Relaxed structures: Pm-3m ZrIr3(100) on P63/mmc NiSb(10-10)

4 cells of ZrIr3(100) on 3 of NiSb(10-10), with [010] along [1-210]; the film is strained by −0.7% and −3.0% in the plane and +1.6% along its normal. The learned potential PET-MAD placed the film on the substrate, for up to three pairs of terminations. DFT then relaxed up to 6 Å on each side of the interface, with the rest of the substrate held and the rest of the film rigid, and the same atoms of each slab alone.

The interface (36 Ir, 24 Ni, 24 Sb and 12 Zr atoms), relaxed in r2SCAN+rVV10:
96
Lattice="3.9148 0 0 0 15.3045 0 0 0 38.4" pbc="T T F"
Sb 0.001 1.274 7.215
Sb 0.001 6.376 7.215
Sb 0.001 11.477 7.215
Ni 1.956 0.03 8.375
Ni 1.958 2.518 8.374
Ni 1.956 5.131 8.375
Ni 1.958 7.62 8.374
Ni 1.956 10.233 8.375
Ni 1.958 12.722 8.374
Sb 3.914 3.825 9.298
Sb 3.914 8.927 9.298
Sb 3.914 14.028 9.298
Sb 1.957 1.275 10.574
Sb 1.957 6.377 10.574
Sb 1.957 11.478 10.574
Ni 0.001 2.559 11.648
Ni 3.914 5.094 11.647
Ni 0.001 7.66 11.648
Ni 3.914 10.195 11.647
Ni 0.001 12.762 11.648
Ni 3.914 15.297 11.647
Sb 1.957 3.826 12.768
Sb 1.957 8.928 12.768
Sb 1.957 14.029 12.768
Sb 0 1.275 13.898
Sb 0 6.377 13.898
Sb 0 11.478 13.898
Ni 1.959 2.569 14.939
Ni 1.959 15.288 14.941
Ni 1.961 5.125 15.093
Ni 1.951 7.653 15.062
Ni 1.951 10.207 15.06
Ni 1.961 12.733 15.095
Sb 0.004 3.833 16.097
Sb 3.907 8.933 16.131
Sb 0.004 14.025 16.1
Sb 1.99 1.281 17.119
Sb 1.951 6.193 17.484
Sb 1.952 11.673 17.491
Ni 0.038 0.009 18.214
Ni 0.038 2.554 18.218
Ni 3.897 7.568 18.308
Ni 3.897 10.297 18.314
Sb 1.926 8.928 19.067
Ni 0.053 5.234 19.232
Ni 0.053 12.64 19.228
Sb 2.002 3.371 19.466
Sb 2.002 14.508 19.468
Ir 0.06 7.043 21.148
Ir 2.014 1.289 21.233
Ir 0.052 3.249 21.203
Ir 2.016 5.299 21.172
Ir 0.06 10.839 21.151
Ir 2.016 12.582 21.172
Ir 0.052 14.634 21.203
Ir 2.034 8.943 21.49
Ir 0.058 1.29 23.148
Zr 2.015 3.237 23.216
Ir 0.059 5.133 23.178
Ir 0.069 8.942 23.241
Ir 0.059 12.752 23.179
Zr 2.014 14.647 23.216
Zr 2.019 7.011 23.304
Zr 2.019 10.874 23.305
Ir 2.017 1.29 25.191
Ir 0.06 3.197 25.204
Ir 2.018 5.102 25.231
Ir 2.018 12.783 25.232
Ir 0.06 14.687 25.205
Ir 0.062 7.022 25.253
Ir 2.02 8.942 25.261
Ir 0.062 10.862 25.253
Ir 0.061 1.29 27.249
Zr 2.018 3.204 27.212
Ir 0.061 5.116 27.249
Zr 2.018 7.03 27.212
Ir 0.061 8.942 27.249
Zr 2.018 10.856 27.212
Ir 0.061 12.768 27.249
Zr 2.018 14.682 27.212
Ir 2.022 1.288 29.239
Ir 0.064 3.203 29.246
Ir 2.022 5.114 29.239
Ir 0.064 7.029 29.246
Ir 2.022 8.94 29.239
Ir 0.064 10.855 29.246
Ir 2.022 12.766 29.239
Ir 0.064 14.681 29.246
Ir 0.065 1.287 31.174
Zr 2.023 3.202 31.242
Ir 0.065 5.114 31.174
Zr 2.023 7.029 31.242
Ir 0.065 8.94 31.174
Zr 2.023 10.855 31.242
Ir 0.065 12.766 31.174
Zr 2.023 14.681 31.242

The strained slab of Pm-3m ZrIr3(100) alone (36 Ir and 12 Zr atoms), relaxed in r2SCAN+rVV10:
48
Lattice="3.9148 0 0 0 15.3045 0 0 0 23.04" pbc="T T F"
Ir 2.02 1.298 6.524
Ir 0.062 3.212 6.516
Ir 2.02 5.124 6.524
Ir 0.062 7.038 6.517
Ir 2.02 8.95 6.524
Ir 0.062 10.864 6.517
Ir 2.02 12.776 6.524
Ir 0.062 14.69 6.517
Ir 0.063 1.298 8.46
Zr 2.02 3.211 8.46
Ir 0.063 5.124 8.46
Zr 2.02 7.037 8.46
Ir 0.063 8.95 8.46
Zr 2.02 10.863 8.46
Ir 0.063 12.776 8.46
Zr 2.02 14.689 8.46
Ir 2.02 1.298 10.47
Ir 0.063 3.211 10.463
Ir 2.02 5.124 10.47
Ir 0.063 7.037 10.463
Ir 2.02 8.95 10.47
Ir 0.063 10.863 10.463
Ir 2.02 12.777 10.47
Ir 0.063 14.69 10.463
Zr 2.019 3.212 12.449
Zr 2.019 7.038 12.449
Zr 2.019 10.864 12.449
Zr 2.019 14.69 12.449
Ir 0.063 1.298 12.486
Ir 0.063 5.124 12.486
Ir 0.063 8.95 12.486
Ir 0.063 12.776 12.486
Ir 2.024 1.296 14.477
Ir 0.066 3.211 14.483
Ir 2.024 5.122 14.477
Ir 0.066 7.037 14.483
Ir 2.024 8.948 14.477
Ir 0.066 10.863 14.483
Ir 2.024 12.775 14.477
Ir 0.066 14.689 14.483
Ir 0.067 1.296 16.412
Ir 0.067 5.122 16.412
Ir 0.067 8.948 16.412
Ir 0.067 12.774 16.412
Zr 2.025 3.211 16.479
Zr 2.025 7.037 16.479
Zr 2.025 10.863 16.479
Zr 2.025 14.689 16.479

The interface (36 Ir, 24 Ni, 24 Sb and 12 Zr atoms), relaxed in r2SCAN+rVV10:
96
Lattice="3.9148 0 0 0 15.3045 0 0 0 38.4" pbc="T T F"
Sb 0.001 1.274 7.083
Sb 0.001 6.376 7.083
Sb 0.001 11.477 7.083
Ni 1.956 0.03 8.243
Ni 1.958 2.518 8.242
Ni 1.956 5.131 8.243
Ni 1.958 7.62 8.242
Ni 1.956 10.233 8.243
Ni 1.958 12.722 8.242
Sb 3.914 3.825 9.167
Sb 3.914 8.927 9.167
Sb 3.914 14.028 9.167
Sb 1.957 1.275 10.443
Sb 1.957 6.377 10.443
Sb 1.957 11.478 10.443
Ni 0.001 2.559 11.517
Ni 3.914 5.094 11.516
Ni 0.001 7.66 11.517
Ni 3.914 10.195 11.516
Ni 0.001 12.762 11.517
Ni 3.914 15.297 11.516
Sb 1.957 3.826 12.637
Sb 1.957 8.928 12.637
Sb 1.957 14.029 12.637
Sb 0 1.275 13.767
Sb 0 6.377 13.767
Sb 0 11.478 13.767
Ni 1.958 0.026 14.886
Ni 1.958 5.091 14.873
Ni 1.958 7.629 14.875
Ni 1.958 10.188 14.857
Ni 1.958 12.771 14.882
Ni 1.958 2.544 15.041
Sb 0 8.901 15.93
Sb 0 14.079 15.945
Sb 0.001 3.87 16.042
Sb 1.959 11.437 17.095
Sb 1.959 6.361 17.171
Sb 1.959 1.327 17.391
Ni 0.002 10.198 18.123
Ni 0.002 12.674 18.087
Ni 0.002 7.677 18.192
Ni 0.002 15.212 18.213
Ni 0.002 5.104 18.306
Sb 1.959 8.965 19.197
Sb 1.959 13.864 19.175
Ni 0.003 2.139 19.274
Sb 1.96 3.919 19.364
Zr 0.004 11.527 21.231
Zr 0.003 0.077 21.304
Zr 0.003 7.68 21.334
Ir 1.961 1.995 21.361
Ir 1.961 5.754 21.427
Zr 0.003 3.884 21.545
Ir 1.961 9.634 21.605
Ir 1.961 13.429 21.62
Ir 1.961 0.085 23.381
Ir 0.004 1.931 23.372
Ir 0.004 5.826 23.407
Ir 1.961 7.682 23.394
Ir 0.004 9.626 23.401
Ir 1.961 11.528 23.409
Ir 0.004 13.437 23.404
Ir 1.961 3.869 23.453
Zr 0.004 0.051 25.427
Ir 1.961 1.962 25.435
Zr 0.004 3.872 25.435
Ir 1.961 5.789 25.439
Zr 0.004 7.71 25.434
Zr 0.004 11.533 25.434
Ir 1.961 13.449 25.449
Ir 1.961 9.617 25.454
Ir 1.961 0.053 27.439
Ir 0.004 1.966 27.433
Ir 1.961 3.879 27.439
Ir 0.004 5.793 27.433
Ir 1.961 7.705 27.439
Ir 0.004 9.619 27.433
Ir 1.961 11.531 27.439
Ir 0.004 13.445 27.433
Zr 0.004 0.055 29.419
Zr 0.004 3.881 29.419
Zr 0.004 7.707 29.419
Zr 0.004 11.533 29.419
Ir 1.96 1.966 29.454
Ir 1.96 5.792 29.454
Ir 1.96 9.618 29.454
Ir 1.96 13.445 29.454
Ir 0.005 1.968 31.347
Ir 0.005 5.795 31.347
Ir 0.005 9.621 31.347
Ir 0.005 13.447 31.347
Ir 1.963 0.049 31.35
Ir 1.963 3.876 31.35
Ir 1.963 7.702 31.35
Ir 1.963 11.528 31.35

The strained slab of Pm-3m ZrIr3(100) alone (36 Ir and 12 Zr atoms), relaxed in r2SCAN+rVV10:
48
Lattice="3.9148 0 0 0 15.3045 0 0 0 23.04" pbc="T T F"
Zr 0.005 0.058 6.568
Ir 1.962 1.97 6.626
Zr 0.005 3.884 6.568
Ir 1.962 5.796 6.626
Zr 0.005 7.71 6.568
Ir 1.962 9.622 6.626
Zr 0.005 11.536 6.569
Ir 1.962 13.448 6.626
Ir 0.004 1.97 8.546
Ir 0.004 5.797 8.546
Ir 0.004 9.623 8.546
Ir 0.004 13.449 8.546
Ir 1.962 0.057 8.561
Ir 1.962 3.883 8.561
Ir 1.962 7.71 8.561
Ir 1.962 11.536 8.561
Zr 0.004 0.058 10.569
Ir 1.962 1.971 10.563
Zr 0.004 3.884 10.569
Ir 1.962 5.797 10.563
Zr 0.004 7.71 10.569
Ir 1.962 9.623 10.563
Zr 0.004 11.536 10.569
Ir 1.962 13.449 10.563
Ir 1.961 0.057 12.567
Ir 0.004 1.971 12.561
Ir 1.961 3.884 12.567
Ir 0.004 5.797 12.561
Ir 1.961 7.71 12.567
Ir 0.004 9.623 12.561
Ir 1.961 11.536 12.567
Ir 0.004 13.45 12.561
Zr 0.005 0.06 14.546
Zr 0.005 3.886 14.546
Zr 0.005 7.712 14.546
Zr 0.005 11.538 14.546
Ir 1.961 1.971 14.582
Ir 1.961 5.797 14.582
Ir 1.961 9.623 14.582
Ir 1.961 13.449 14.582
Ir 1.963 0.054 16.478
Ir 0.006 1.973 16.474
Ir 1.963 3.88 16.478
Ir 0.006 5.799 16.474
Ir 1.963 7.707 16.478
Ir 0.006 9.626 16.474
Ir 1.963 11.533 16.478
Ir 0.006 13.452 16.474
